Relaxed structures: amorphous Si17Ge16Te67

A learned potential made each cell by melting and quenching, and DFT then relaxed it at 0 K.

A cell of the glass, with its volume free (16 Ge, 17 Si and 67 Te atoms), relaxed in r2SCAN+rVV10:
100
Lattice="15.2315 0 0 0 15.2315 0 0 0 15.2315" pbc="T T T"
Si 11.505 14.148 0.05
Te 8.849 7.058 0.159
Si 0.233 13.018 0.175
Si 8.24 1.047 0.423
Si 9.739 4.704 0.658
Ge 8.288 11.995 0.702
Te 2.457 8.002 1.126
Si 7.921 3.296 1.222
Si 13.335 5.199 1.19
Te 13.439 7.768 1.18
Te 1.805 14.698 1.162
Te 10.453 10.664 1.614
Te 6.033 9.715 1.804
Te 14.935 11.261 1.901
Ge 5.604 14.309 2.09
Te 8.256 14.471 2.279
Te 4.677 1.532 2.373
Si 0.366 7.232 2.427
Te 11.799 13.534 2.497
Te 11.368 4.457 2.561
Te 0.18 4.7 2.587
Te 6.563 7.058 2.647
Te 13.12 0.798 2.86
Ge 0.219 14.958 3.216
Ge 4.052 7.565 3.465
Te 7.732 4.025 3.65
Te 4.378 12.936 3.905
Ge 9.891 9.999 4.099
Ge 6.018 10.919 4.101
Te 3.314 5.087 4.232
Te 0.147 12.609 4.363
Te 1.771 1.366 4.492
Te 0.68 8.522 4.583
Te 9.266 7.518 4.839
Te 8.238 11.867 4.981
Ge 5.958 2.581 5.182
Te 12.163 10.649 5.258
Ge 1.707 6.426 5.76
Te 11.706 6.769 5.917
Te 4.842 9.32 5.858
Te 7.705 0.673 6.07
Te 12.048 0.116 6.614
Te 13.227 2.62 6.634
Ge 0.359 1.464 6.654
Te 14.81 5.36 6.853
Te 6.224 4.609 6.983
Te 10.923 12.241 7.052
Te 15.189 14.211 7.38
Te 10.088 3.65 7.735
Te 2.593 2.54 7.869
Te 2.874 6.973 8.039
Si 8.446 1.759 8.18
Ge 5.69 10.302 8.189
Te 4.356 14.069 8.231
Si 11.595 7.448 8.398
Ge 1.412 4.887 8.648
Te 7.754 11.795 8.807
Te 9.155 7.792 8.948
Si 1.927 13.818 8.891
Te 13.222 9.288 9
Te 1.654 11.322 9.145
Te 6.527 3.054 9.218
Si 4.139 11.775 9.292
Ge 11.694 15.131 9.265
Ge 11.385 11.068 9.372
Te 5.688 8.212 9.764
Te 9.175 0.071 9.909
Te 12.72 5.836 10.034
Si 9.209 10.088 9.993
Ge 11.279 3.659 10.058
Te 13.026 1.731 10.545
Ge 2.205 2.05 10.456
Te 12.437 13.042 10.703
Te 0.705 4.15 11.045
Te 1.436 14.892 11.154
Te 1.642 7.868 11.33
Te 4.769 5.09 11.359
Te 4.811 11.843 11.722
Te 5.992 0.958 11.785
Si 4.081 2.67 11.844
Si 5.988 9.611 11.824
Te 9.446 3.833 11.904
Te 8.44 9.857 12.417
Si 3.375 6.705 12.771
Te 14.229 10.566 13.082
Te 15.052 7.993 13.49
Te 1.428 11.827 13.535
Te 11.092 7.36 13.72
Ge 10.982 4.75 13.794
Te 5.122 8.247 13.777
Te 2.706 2.302 13.946
Te 10.005 12.684 13.925
Te 13.728 14.375 14.103
Te 13.473 4.021 14.179
Si 6.313 0.544 14.272
Te 10.627 1.267 14.865
Te 6.209 4.294 14.884
Te 2.446 5.585 14.87
Te 5.215 13.563 14.853
Si 4.922 2.158 15.181

A cell of the glass, with its volume free (16 Ge, 17 Si and 67 Te atoms), relaxed in r2SCAN+rVV10:
100
Lattice="15.1226 0 0 0 15.1226 0 0 0 15.1226" pbc="T T T"
Ge 2.768 9.611 0.239
Te 5.665 10.606 0.202
Te 2.688 0.309 0.424
Te 6.426 14.79 0.514
Ge 7.502 12.437 0.642
Te 10.169 5.263 0.74
Te 1.209 11.848 1.003
Te 6.702 3.486 1.104
Ge 14.01 10.62 1.124
Te 14.278 8.064 1.649
Te 10.217 8.889 1.611
Si 10.363 11.405 1.731
Si 13.532 2.183 2.027
Si 1.686 3.763 2.144
Si 8.237 5.054 2.352
Si 1.907 1.414 2.559
Te 12.581 12.206 2.636
Te 11.158 1.864 2.679
Te 6.814 7.126 2.679
Te 14.46 4.436 2.765
Te 3.13 8.824 2.89
Ge 5.553 10.311 2.978
Te 8.449 12.336 3.083
Te 14.84 0.346 3.185
Te 3.377 5.011 3.505
Ge 2.107 11.153 3.488
Te 4.236 12.545 3.886
Si 10.308 8.368 4.101
Te 7.32 1.79 4.31
Te 3.624 1.048 4.367
Te 11.844 6.327 4.41
Ge 8.663 4.01 4.616
Si 8.095 7.72 4.761
Ge 12.161 1.333 5.146
Te 11.097 10.403 5.329
Te 0.363 11.002 5.276
Ge 2.962 3.353 5.48
Te 14.006 7.567 5.555
Te 10.536 14.329 5.573
Si 8.385 0.416 6.117
Te 7.012 9.577 6.065
Te 7.698 5.776 6.306
Te 6.885 13.501 6.287
Te 0.524 3.206 6.371
Te 10.573 3.267 6.42
Te 0.904 13.971 6.72
Te 2.715 7.434 6.851
Ge 4.414 14.378 7.014
Ge 9.392 9.759 7.196
Te 13.315 13.909 7.316
Te 4.68 3.698 7.421
Te 8.83 1.902 8.136
Te 1.352 1.292 8.162
Te 13.977 6.358 8.153
Te 10.292 7.548 8.254
Te 13.703 10.21 8.387
Te 3.455 12.174 8.413
Si 3.911 5.878 8.461
Si 1.119 7.334 8.799
Te 9.822 11.828 8.754
Te 5.245 0.426 9.318
Ge 7.25 13.727 9.333
Te 6.056 6.856 9.361
Te 5.916 11.332 9.415
Si 11.932 8.823 9.692
Ge 12.911 12.533 9.663
Te 0.864 9.585 9.975
Ge 2.844 14.309 10.151
Te 2.192 5.627 10.314
Te 12.398 0.944 10.413
Te 10.381 4.226 10.405
Te 0.138 13.056 10.961
Te 6.905 3.095 11.068
Te 10.627 10.466 11.146
Te 13.061 7.268 11.289
Te 9.173 6.494 11.764
Ge 5.516 7.732 11.787
Si 14.31 0.1 11.852
Te 1.192 1.683 11.876
Te 3.468 9.35 12.028
Te 7.763 13.719 12.074
Ge 11.334 2.604 12.187
Ge 5.568 11.28 12.234
Te 7.633 9.124 12.359
Te 3.681 13.397 12.62
Si 7.565 4.839 12.793
Te 5.088 2.111 12.95
Si 5.809 14.795 13.182
Te 11.786 8.594 13.456
Te 13.116 3.958 13.551
Te 5.499 5.973 13.719
Te 13.312 10.876 13.708
Te 9.628 1.515 13.879
Te 13.342 14.786 14.152
Si 1.173 1.977 14.379
Te 9.799 12.194 14.524
Si 8.617 3.711 14.567
Te 0.804 7.916 14.609
Te 2.146 4.254 14.835
Si 13.997 1.983 14.878

A cell of the glass, with its volume free (16 Ge, 17 Si and 67 Te atoms), relaxed in r2SCAN+rVV10:
100
Lattice="15.2192 0 0 0 15.2192 0 0 0 15.2192" pbc="T T T"
Si 0.916 11.989 0.133
Te 10.51 8.688 0.39
Si 4.957 2.818 0.534
Te 7.405 6.271 0.461
Te 10.254 12.841 0.486
Te 13.837 14.664 0.659
Te 2.429 2.975 0.762
Ge 2.726 5.651 0.816
Te 14.038 3.671 0.866
Te 12.466 6.002 0.874
Te 4.585 14.216 0.985
Te 0.667 7.205 1.357
Ge 6.617 12.32 1.399
Te 9.104 3.724 1.599
Si 3.022 10.585 2.067
Te 1.434 12.504 2.546
Te 9.308 9.654 2.749
Te 4.445 5.769 2.779
Te 5.889 2.512 2.953
Te 5.279 10.759 3.137
Si 5.554 15.184 3.122
Si 11.749 5.944 3.335
Te 1.985 8.584 3.28
Te 7.752 14.022 3.29
Te 0.193 1.148 3.41
Te 10.656 2.065 3.394
Si 14.408 3.459 3.352
Te 9.235 6.065 3.63
Te 12.646 11.947 3.577
Ge 3.328 3.406 3.687
Si 12.277 3.808 4.199
Si 11.437 9.82 4.157
Te 13.063 7.886 4.296
Te 0.598 5.209 4.587
Te 3.763 14.721 4.833
Te 6.047 7.754 5.245
Si 14.779 0.35 5.747
Te 8.582 4.139 5.74
Te 8.442 11.318 5.767
Si 13.139 12.804 5.907
Te 12.309 15.195 6.141
Te 0.406 13.214 6.158
Te 7.61 0.278 6.308
Si 10.632 10.127 6.317
Te 4.197 4.282 6.411
Ge 6.545 5.557 6.574
Te 3.041 8.64 6.623
Te 12.339 3.967 6.726
Si 5.138 0.151 6.834
Ge 14.963 4.054 6.818
Ge 7.61 9.102 6.866
Te 0.479 9.72 7.215
Te 0.866 1.74 7.375
Te 9.896 8.005 7.478
Te 12.391 11.237 7.748
Si 4.935 2.282 7.836
Te 7.47 2.487 8.202
Te 4.64 13.7 8.636
Si 4.254 8.766 8.869
Te 6.373 10.079 8.906
Te 0.745 5.002 9.088
Te 6.971 5.764 9.164
Te 13.16 1.714 9.659
Te 12.566 7.641 9.749
Si 0.73 9.446 9.704
Te 0.83 14.098 9.922
Te 3.575 2.347 9.979
Te 4.453 6.487 9.969
Si 3.108 15.048 10.142
Ge 15.066 7.264 10.15
Te 9.451 0.231 10.276
Te 10.314 4.442 10.443
Te 2.98 10.077 10.573
Si 11.021 2.014 10.997
Ge 14.179 3.934 11.142
Te 14.635 10.749 11.33
Ge 14.429 0.266 11.674
Te 10.492 10.873 11.832
Te 7.749 8.473 12.075
Te 12.168 13.226 12.054
Te 7.111 4.151 12.294
Ge 13.062 8.64 12.277
Te 0.742 2.35 12.398
Te 3.729 14.025 12.354
Te 6.229 0.037 12.488
Te 15.203 6.729 12.673
Te 10.942 5.536 12.88
Ge 9.975 14.764 12.906
Ge 8.433 6.205 13.271
Te 11.604 1.734 13.412
Te 3.675 6.173 13.696
Te 7.028 10.312 14.108
Ge 9.58 10.784 14.272
Te 0.863 14.308 14.257
Ge 5.705 4.737 14.426
Ge 12.617 12.759 14.638
Te 2.866 10.451 14.77
Ge 6.091 0.858 14.924
Te 8.622 1.412 15.07
Te 13.99 10.593 15.134

A cell of the glass, with its volume free (16 Ge, 17 Si and 67 Te atoms), relaxed in r2SCAN+rVV10:
100
Lattice="15.1863 0 0 0 15.1863 0 0 0 15.1863" pbc="T T T"
Ge 9.286 7.422 0.007
Ge 3.593 8.745 0.013
Si 5.2 14.222 0.068
Te 14.007 11.562 0.15
Te 6.157 8.234 0.276
Si 13.187 2.666 0.794
Te 14.517 0.47 0.917
Te 1.598 7.223 0.914
Ge 6.122 10.721 1.141
Te 2.348 2.937 1.195
Te 11.413 6.438 1.329
Te 3.494 11.033 1.319
Te 10.119 13.58 1.389
Te 8.989 3.451 1.625
Ge 11.574 0.4 2.446
Te 4.628 14.144 2.531
Te 7.548 5.641 2.798
Te 11.876 10.386 2.845
Ge 15.044 5.668 2.868
Te 13.424 3.283 3.33
Si 11.543 7.916 3.277
Te 7.613 10.677 3.307
Te 0.718 10.436 3.447
Si 8.75 12.954 3.384
Si 2.67 3.283 3.689
Te 7.03 14.848 3.755
Te 9.442 1.854 3.983
Te 5.133 2.928 4.189
Te 12.777 13.754 4.451
Ge 11.029 3.97 4.596
Ge 13.712 9.824 4.601
Te 1.477 1.245 4.736
Te 1.84 5.41 4.669
Te 13.531 7.14 4.721
Ge 9.128 5.709 4.786
Te 9.873 8.14 5.142
Te 3.991 10.912 5.116
Ge 10.431 13.069 5.303
Si 1.621 10.391 5.823
Ge 12.698 0.334 6.65
Si 4.638 2.906 6.637
Te 9.938 0.093 6.67
Te 12.339 3.756 6.942
Te 8.285 4.529 6.874
Te 1.182 8.177 6.905
Si 13.533 10.619 6.902
Si 2.461 1.891 6.958
Te 0.366 12.193 7.135
Si 5.283 10.769 7.245
Te 6.626 12.918 7.236
Te 11.124 11.374 7.315
Te 6.808 8.759 7.365
Te 4.645 5.281 7.499
Te 6.475 1.62 7.815
Te 1.02 3.567 8.215
Te 2.703 14.92 8.297
Te 13.829 8.627 8.439
Te 9.549 6.66 8.604
Te 13.028 13.94 8.856
Si 11.207 4.783 8.995
Si 3.065 4.542 9.292
Te 3.923 10.425 9.353
Ge 4.652 0.967 9.524
Ge 7.361 12.905 9.714
Te 10.202 2.559 9.755
Si 6.135 9.226 9.751
Te 14.334 0.951 9.941
Te 9.576 14.259 9.929
Te 11.088 8.86 9.953
Te 13.219 5.379 10.42
Te 2.143 6.571 10.448
Te 6.311 7.043 11.003
Te 4.071 3.014 11.074
Te 7.665 10.712 11.082
Te 0.457 11.877 11.289
Te 5.607 14.39 11.256
Ge 2.626 13.36 11.513
Te 8.096 3.085 11.568
Ge 11.877 7.171 11.786
Si 4.01 7.111 12.029
Te 12.015 12.014 12.025
Te 12.78 1.452 12.205
Ge 7.54 0.704 12.493
Te 3.054 9.334 12.718
Te 9.486 14.093 12.704
Te 1.792 0.455 12.774
Te 9.941 5.962 12.994
Si 14.188 12.754 13.104
Te 0.814 4.143 13.18
Te 13.692 8.327 13.245
Ge 14.449 15.139 13.525
Te 4.589 5.424 13.888
Si 12.3 10.303 13.912
Te 2.782 13.444 14.421
Te 6.017 1.32 14.591
Te 6.871 12.482 14.555
Te 13.83 4.779 14.716
Te 9.981 9.998 14.75
Si 2.33 5.071 14.991
Te 11.014 1.864 15.066

A cell of the glass, with its volume free (16 Ge, 17 Si and 67 Te atoms), relaxed in r2SCAN+rVV10:
100
Lattice="15.2407 0 0 0 15.2407 0 0 0 15.2407" pbc="T T T"
Te 0.763 13.4 0.143
Ge 11.064 1.535 0.184
Te 13.334 4.904 0.482
Te 10.95 7.909 0.635
Si 14.075 14.972 0.587
Te 7.078 9.771 0.89
Si 12.26 13.507 0.86
Te 3.126 0.522 1.042
Ge 6.017 13.918 0.992
Te 3.946 7.675 1.085
Si 5.237 5.514 1.271
Si 15.15 11.326 1.379
Si 4.802 2.349 1.473
Te 8.394 12.319 1.49
Te 7.701 5.797 1.742
Ge 12.324 2.936 1.959
Te 10.436 14.783 2.005
Ge 15.049 8.34 2.061
Te 6.973 1.137 2.244
Te 0.724 5.859 2.334
Te 14.294 1.239 2.631
Te 13.033 11.915 2.631
Ge 8.572 8.242 2.685
Te 4.786 12.559 2.989
Te 4.134 4.13 3.123
Te 1.359 10.215 3.118
Si 3.395 14.619 3.317
Te 12.996 8.076 3.7
Te 4.156 7.659 3.861
Te 11.543 4.006 4.249
Te 1.147 13.908 4.165
Si 14.701 6.385 4.459
Ge 6.314 5.74 4.756
Te 4.603 0.957 4.869
Te 7.062 8.506 5.02
Te 8.156 14.231 5.104
Te 12.004 0.069 5.406
Si 13.627 4.595 5.537
Te 10.678 11.077 5.682
Ge 5.55 11.719 5.822
Te 8.256 2.248 6.018
Te 0.063 2.746 6.024
Te 1.145 7.429 6.017
Ge 5.724 14.223 6.272
Te 9.598 8.653 6.355
Si 1.662 13.06 6.52
Te 8.731 4.937 6.649
Te 3.12 11.069 6.846
Te 4.695 4.913 6.947
Si 9.08 12.653 6.882
Te 14.487 12.462 7.012
Ge 10.291 1.024 7.105
Si 13.583 1.19 7.062
Te 14.134 8.1 7.46
Te 12.867 5.594 7.76
Te 2.003 15.015 8.108
Te 7.265 11.519 8.219
Si 14.731 14.693 8.219
Si 6.758 5.15 8.282
Te 5.836 0.241 8.509
Te 11.91 2.493 8.519
Te 9.983 14.162 8.758
Te 6.594 7.517 9.216
Te 2.028 6.013 9.587
Ge 7.413 13.814 9.852
Te 0.199 9.634 10.12
Te 7.286 3.636 10.24
Te 10.321 9.087 10.213
Te 3.511 2.403 10.529
Te 9.72 4.968 10.469
Te 4.346 12.183 10.509
Te 13.668 14.332 10.475
Te 14.775 3.139 10.582
Si 8.634 7.277 10.635
Si 1.788 4.096 11.204
Si 1.273 7.675 11.346
Te 12.086 7.372 11.493
Ge 15.131 0.836 11.72
Te 10.149 0.986 11.79
Te 2.457 0.516 12.232
Te 0.523 11.443 12.258
Ge 3.036 10.87 12.384
Te 7.84 11.593 12.507
Te 3.413 8.319 12.555
Si 5.627 12.85 12.576
Te 5.947 0.117 12.783
Te 14.984 6.483 13.002
Te 8.1 7.164 13.167
Ge 8.484 0.173 13.446
Te 1.913 4.858 13.628
Te 11.526 4.185 13.661
Ge 10.677 6.632 13.663
Te 11.58 12.474 13.883
Te 14.157 1.486 14.033
Ge 9.085 13.092 14.257
Ge 9.216 9.457 14.38
Te 4.192 11.953 14.464
Te 5.06 3.744 14.619
Te 14.893 9.47 14.92
Te 8.432 2.168 15.192

A cell of the glass, with its volume free (16 Ge, 17 Si and 67 Te atoms), relaxed in r2SCAN+rVV10:
100
Lattice="15.1708 0 0 0 15.1708 0 0 0 15.1708" pbc="T T T"
Si 15.098 6.04 0.079
Ge 12.191 12.758 0.535
Te 1.849 14.606 0.46
Te 10.127 5.046 0.557
Te 2.436 10.635 0.62
Te 5.608 13.505 1.108
Te 2.007 5.252 1.244
Ge 1.139 2.81 1.331
Te 11.841 0.318 1.364
Te 7.705 8.053 1.503
Te 3.356 1.528 1.568
Si 3.196 12.818 1.627
Si 9.93 9.238 1.677
Te 13.459 6.608 1.958
Te 9.45 11.713 2.103
Te 12.564 3.972 2.176
Si 8.405 5.74 2.309
Te 13.778 11.876 2.484
Te 6.138 4.62 2.6
Te 5.038 9.422 3.273
Te 9.255 14.873 3.515
Te 14.882 2.707 3.57
Ge 11.543 11.243 3.639
Te 11.153 8.66 3.813
Te 0.76 8.743 3.901
Te 2.409 12.793 4.016
Ge 14.023 0.058 4.142
Te 9.446 2.849 4.08
Te 6.187 0.617 4.319
Ge 2.847 10.247 4.443
Si 6.952 3.034 4.454
Te 9.464 5.693 4.58
Te 3.098 4.377 4.934
Te 6.707 12.393 5.088
Si 5.877 10.077 5.563
Si 10.282 14.436 5.726
Te 3.877 0.625 5.918
Te 12.061 1.171 5.903
Si 1.172 7.483 6.093
Te 11.429 12.209 6.062
Te 3.622 6.847 6.199
Te 15.086 5.302 6.38
Te 0.471 15.061 6.406
Ge 4.229 3.026 6.843
Te 6.678 3.888 6.807
Te 7.684 8.761 6.76
Te 3.724 10.149 6.936
Te 0.273 11.413 6.945
Te 12.741 8.572 7.017
Te 11.353 4.72 7.535
Si 0.009 8.975 7.528
Ge 7.274 12.82 7.569
Si 13.612 0.319 7.757
Te 8.877 14.883 7.77
Si 13.3 6.285 7.88
Si 8.016 10.63 8.446
Te 5.106 13.604 8.803
Te 2.861 3.566 8.979
Te 12.478 13.695 9.168
Te 14.209 2.293 9.274
Te 10.355 10.538 9.349
Ge 14.747 12.307 9.294
Te 8.858 6.414 9.7
Te 11.632 3.167 9.821
Te 6.088 6.184 9.751
Si 0.152 8.535 9.826
Te 1.289 14.091 10.028
Te 2.619 8.387 10.246
Te 13.976 6.436 10.322
Te 7.917 2.461 10.634
Te 6.669 10.031 10.589
Te 14.151 10.445 11.025
Ge 5.814 12.536 11.061
Ge 4.172 3.25 11.222
Ge 14.343 0.071 11.288
Si 6.303 4.278 11.381
Ge 9.302 9.753 11.594
Te 8.005 13.676 11.962
Te 9.631 7.235 12.197
Te 3.617 12.214 12.445
Te 4.35 0.946 12.507
Ge 6.969 0.859 12.493
Te 2.237 4.553 12.465
Te 1.168 1.536 12.584
Ge 2.66 7.182 12.568
Te 11.555 1.301 12.785
Te 10.342 11.188 13.512
Ge 9.061 3.662 13.614
Te 13.89 4.453 13.674
Te 4.906 8.097 13.675
Te 6.587 4.797 13.792
Te 0.464 8.071 13.839
Te 14.243 13.53 13.861
Si 4.358 10.509 14.135
Ge 10.038 14.857 14.447
Si 13.309 0.629 14.484
Si 14.938 2.332 14.516
Te 11.47 9.003 14.779
Te 8.004 1.465 14.904
Te 6.569 11.207 15.099
